Relaxed structures from a DFT study of Ag on Zn's site next to interstitial H in ZnO (P63mc)

They can include metastable forms, forms that only their symmetry keeps from distorting, and reference structures, such as a clean host or a free molecule. Many lattices were held, and may come from another functional. Learned potentials proposed many of the starting structures, and made any amorphous part.

A supercell with the defect (1 Ag, 1 H, 36 O and 35 Zn atoms), relaxed in r2SCAN:
73
Lattice="1.6177 -8.4059 -5.2115 -1.6177 8.4059 -5.2115 9.7063 0 -5.2115" pbc="T T T"
O 8.074 -0.917 -13.673
Zn 9.66 -1.855 -13.019
Zn 8.076 0.931 -13.014
O 8.077 -4.679 -11.059
O 6.471 -1.867 -11.054
O 4.865 0.929 -11.055
O 8.073 0.917 -11.056
O 6.471 3.73 -11.06
O 8.089 6.534 -11.052
O 9.674 -1.881 -11.045
O 1.619 0.912 -10.591
Zn 6.473 -3.733 -10.421
Zn 9.686 -3.746 -10.427
Zn 1.616 -0.999 -10.356
Zn 4.855 -0.934 -10.434
Zn 8.075 -0.927 -10.408
Zn 3.303 1.88 -10.352
Zn 6.482 1.867 -10.417
Zn 4.867 4.676 -10.428
Zn 8.081 4.654 -10.418
O 8.115 -6.538 -8.455
O 9.696 -3.75 -8.456
O 6.517 -3.679 -8.451
O 4.855 -0.941 -8.462
O 6.424 1.873 -8.452
O 1.626 4.641 -8.469
O 4.85 4.687 -8.457
O 8.03 4.712 -8.453
O 3.242 -3.743 -8.436
O 1.616 -0.985 -8.364
O 8.092 -0.908 -8.434
O -0.032 1.893 -8.376
O 3.268 1.884 -8.378
Zn 1.617 0.937 -7.901
Zn 6.496 -7.471 -7.818
Zn 8.08 -4.691 -7.823
Zn 1.562 -4.601 -7.835
Zn 4.912 -4.623 -7.836
Zn 3.266 -1.883 -7.815
Zn 9.617 -1.928 -7.791
Zn 6.472 -1.835 -7.807
Zn 4.856 0.91 -7.803
Zn 8.058 0.963 -7.816
Zn 3.252 3.747 -7.811
Zn 6.45 3.726 -7.823
Zn -0.002 3.759 -7.81
Zn 1.707 6.459 -7.788
Zn 4.868 6.539 -7.814
O 1.619 0.927 -5.876
O 1.605 -4.666 -5.845
O 4.876 -4.679 -5.848
O 3.269 -1.897 -5.84
O 6.483 -1.865 -5.837
O 4.867 0.901 -5.845
O 8.08 0.944 -5.842
O 0.002 3.768 -5.849
O 3.239 3.761 -5.848
O 1.614 6.529 -5.837
Zn 1.623 -0.954 -5.392
Zn 0.002 1.87 -5.274
Zn 3.238 1.866 -5.271
Zn 3.245 -3.768 -5.231
Zn 4.864 -0.944 -5.195
Zn 8.093 -0.917 -5.218
Zn 6.45 1.865 -5.209
Zn 1.622 4.653 -5.195
Zn 1.556 -6.516 -5.138
O -0.228 2.009 -3.363
O 3.455 1.985 -3.356
O 1.624 -1.16 -3.349
O 4.857 -0.94 -3.221
H 1.633 -0.22 -3.067
Ag 1.603 1.559 -2.245

A supercell with the defect (1 Ag, 1 H, 36 O and 35 Zn atoms), relaxed in HSE06:
73
Lattice="1.6177 -8.4059 -5.2115 -1.6177 8.4059 -5.2115 9.7063 0 -5.2115" pbc="T T T"
O 8.073 -0.918 -13.672
Zn 9.66 -1.855 -13.025
Zn 8.079 0.931 -13.014
O 8.076 -4.679 -11.057
O 6.468 -1.866 -11.054
O 4.864 0.93 -11.051
O 8.073 0.918 -11.055
O 6.471 3.731 -11.059
O 8.089 6.537 -11.054
O 9.672 -1.881 -11.049
O 1.619 0.919 -10.609
Zn 6.472 -3.733 -10.422
Zn 9.685 -3.746 -10.429
Zn 1.615 -0.987 -10.358
Zn 4.853 -0.932 -10.433
Zn 8.073 -0.927 -10.411
Zn 6.481 1.868 -10.417
Zn 4.866 4.676 -10.427
Zn 8.081 4.659 -10.421
Zn 3.3 1.881 -10.348
O 8.117 -6.539 -8.454
O 9.696 -3.752 -8.455
O 4.854 -0.941 -8.459
O 1.628 4.64 -8.465
O 4.85 4.686 -8.454
O 8.032 4.712 -8.454
O 3.242 -3.744 -8.435
O 6.518 -3.679 -8.45
O 1.616 -0.981 -8.364
O 8.092 -0.909 -8.435
O -0.028 1.891 -8.374
O 3.269 1.882 -8.375
O 6.426 1.873 -8.45
Zn 1.619 0.938 -7.892
Zn 6.499 -7.471 -7.816
Zn 8.081 -4.692 -7.824
Zn 1.562 -4.603 -7.835
Zn 4.915 -4.62 -7.835
Zn 3.264 -1.885 -7.817
Zn 9.615 -1.929 -7.794
Zn 6.472 -1.836 -7.808
Zn 4.86 0.911 -7.802
Zn 8.06 0.963 -7.817
Zn 3.254 3.744 -7.809
Zn 6.452 3.728 -7.823
Zn -0.002 3.757 -7.81
Zn 1.707 6.458 -7.788
Zn 4.866 6.54 -7.816
O 1.619 0.927 -5.866
O 1.604 -4.667 -5.843
O 4.875 -4.679 -5.845
O 3.266 -1.897 -5.841
O 6.481 -1.865 -5.836
O 4.868 0.901 -5.843
O 8.083 0.944 -5.84
O 0.001 3.769 -5.848
O 3.237 3.761 -5.846
O 1.612 6.531 -5.836
Zn 1.62 -0.957 -5.397
Zn -0.002 1.873 -5.27
Zn 3.242 1.867 -5.266
Zn 3.244 -3.768 -5.23
Zn 4.862 -0.944 -5.197
Zn 8.092 -0.918 -5.22
Zn 6.452 1.864 -5.209
Zn 1.621 4.655 -5.196
Zn 1.56 -6.516 -5.136
O 1.623 -1.166 -3.351
O -0.224 2.007 -3.357
O 3.458 1.987 -3.351
O 4.854 -0.94 -3.22
H 1.633 -0.232 -3.083
Ag 1.608 1.551 -2.264

A supercell with the defect (1 Ag, 1 H, 36 O and 35 Zn atoms), relaxed in PBEsol:
73
Lattice="1.6177 -8.4059 -5.2115 -1.6177 8.4059 -5.2115 9.7063 0 -5.2115" pbc="T T T"
O 8.075 -0.919 -13.672
Zn 9.665 -1.855 -13.021
Zn 8.079 0.931 -13.017
O 8.076 -4.679 -11.059
O 6.47 -1.868 -11.054
O 4.866 0.928 -11.054
O 8.075 0.919 -11.058
O 6.471 3.73 -11.059
O 8.088 6.533 -11.055
O 9.675 -1.88 -11.047
O 1.62 0.911 -10.607
Zn 6.471 -3.734 -10.42
Zn 9.683 -3.745 -10.427
Zn 1.617 -0.999 -10.364
Zn 4.855 -0.934 -10.43
Zn 8.074 -0.927 -10.413
Zn 3.303 1.883 -10.36
Zn 6.482 1.867 -10.417
Zn 4.869 4.678 -10.425
Zn 8.082 4.656 -10.418
O 8.114 -6.54 -8.456
O 9.694 -3.754 -8.457
O 6.512 -3.684 -8.451
O 4.855 -0.94 -8.46
O 6.428 1.873 -8.452
O 1.626 4.639 -8.467
O 4.852 4.685 -8.455
O 8.036 4.709 -8.453
O 3.241 -3.738 -8.438
O 1.616 -0.98 -8.375
O 8.091 -0.911 -8.439
O -0.028 1.89 -8.385
O 3.267 1.882 -8.385
Zn 1.618 0.937 -7.895
Zn 6.496 -7.474 -7.816
Zn 8.078 -4.692 -7.822
Zn 1.568 -4.605 -7.831
Zn 4.906 -4.623 -7.832
Zn 3.262 -1.88 -7.813
Zn 9.617 -1.929 -7.795
Zn 6.472 -1.839 -7.807
Zn 4.858 0.913 -7.804
Zn 8.059 0.958 -7.816
Zn 3.253 3.743 -7.811
Zn 6.454 3.727 -7.822
Zn -0.003 3.755 -7.812
Zn 1.706 6.459 -7.79
Zn 4.867 6.539 -7.813
O 1.618 0.928 -5.875
O 0.002 3.766 -5.85
O 1.604 -4.662 -5.843
O 4.876 -4.673 -5.845
O 3.265 -1.894 -5.839
O 6.482 -1.864 -5.837
O 4.865 0.903 -5.845
O 8.079 0.941 -5.844
O 3.237 3.757 -5.848
O 1.617 6.529 -5.838
Zn 1.621 -0.952 -5.377
Zn 0.002 1.871 -5.273
Zn 3.236 1.865 -5.267
Zn 3.244 -3.765 -5.228
Zn 4.863 -0.942 -5.197
Zn 8.093 -0.92 -5.217
Zn 6.451 1.864 -5.209
Zn 1.622 4.655 -5.197
Zn 1.557 -6.515 -5.148
O -0.22 2.001 -3.359
O 3.45 1.981 -3.351
O 1.623 -1.159 -3.342
O 4.857 -0.94 -3.223
H 1.631 -0.206 -3.043
Ag 1.605 1.572 -2.244

A supercell with the defect (1 Ag, 1 H, 36 O and 35 Zn atoms), relaxed in RPBE:
73
Lattice="1.6177 -8.4059 -5.2115 -1.6177 8.4059 -5.2115 9.7063 0 -5.2115" pbc="T T T"
O 8.077 -0.917 -13.679
Zn 9.656 -1.863 -13.016
Zn 8.065 0.929 -13.012
O 8.076 -4.681 -11.059
O 6.47 -1.87 -11.054
O 4.867 0.929 -11.059
O 8.075 0.919 -11.052
O 6.471 3.73 -11.061
O 8.092 6.536 -11.062
O 9.668 -1.882 -11.04
O 1.619 0.908 -10.491
Zn 6.474 -3.735 -10.418
Zn 9.685 -3.747 -10.429
Zn 4.853 -0.934 -10.44
Zn 8.071 -0.926 -10.407
Zn 6.484 1.869 -10.417
Zn 4.866 4.678 -10.431
Zn 8.078 4.659 -10.421
Zn 1.618 -1.019 -10.35
Zn 3.324 1.891 -10.339
O 8.102 -6.536 -8.456
O 9.699 -3.737 -8.457
O 4.855 -0.942 -8.468
O 6.437 1.869 -8.451
O 1.621 4.652 -8.472
O 4.852 4.689 -8.46
O 8.033 4.701 -8.454
O 3.245 -3.749 -8.435
O 6.51 -3.689 -8.448
O 1.618 -1.004 -8.354
O 8.088 -0.906 -8.435
O -0.048 1.905 -8.362
O 3.284 1.896 -8.364
Zn 1.617 0.936 -7.942
Zn 6.478 -7.466 -7.823
Zn 4.907 -4.65 -7.847
Zn 8.087 -4.686 -7.824
Zn 1.569 -4.621 -7.849
Zn 3.275 -1.892 -7.807
Zn 9.631 -1.904 -7.804
Zn 6.471 -1.84 -7.81
Zn 4.868 0.905 -7.8
Zn 8.079 0.967 -7.822
Zn 6.447 3.724 -7.823
Zn -0.003 3.772 -7.802
Zn 3.248 3.762 -7.805
Zn 1.693 6.48 -7.803
Zn 4.87 6.542 -7.814
O 1.601 -4.666 -5.854
O 4.878 -4.68 -5.854
O 1.618 0.924 -5.912
O 3.273 -1.902 -5.831
O 6.484 -1.864 -5.839
O 4.863 0.9 -5.84
O 8.078 0.944 -5.848
O 0.003 3.771 -5.841
O 3.238 3.759 -5.841
O 1.613 6.532 -5.848
Zn 1.623 -0.95 -5.412
Zn 0.016 1.865 -5.292
Zn 3.222 1.858 -5.285
Zn 3.244 -3.777 -5.236
Zn 4.867 -0.945 -5.192
Zn 8.096 -0.918 -5.225
Zn 6.446 1.863 -5.211
Zn 1.625 4.659 -5.194
Zn 1.535 -6.504 -5.125
O 1.625 -1.111 -3.363
O 3.396 1.942 -3.359
O -0.174 1.974 -3.37
O 4.861 -0.935 -3.219
H 1.638 -0.161 -3.099
Ag 1.595 1.534 -2.142
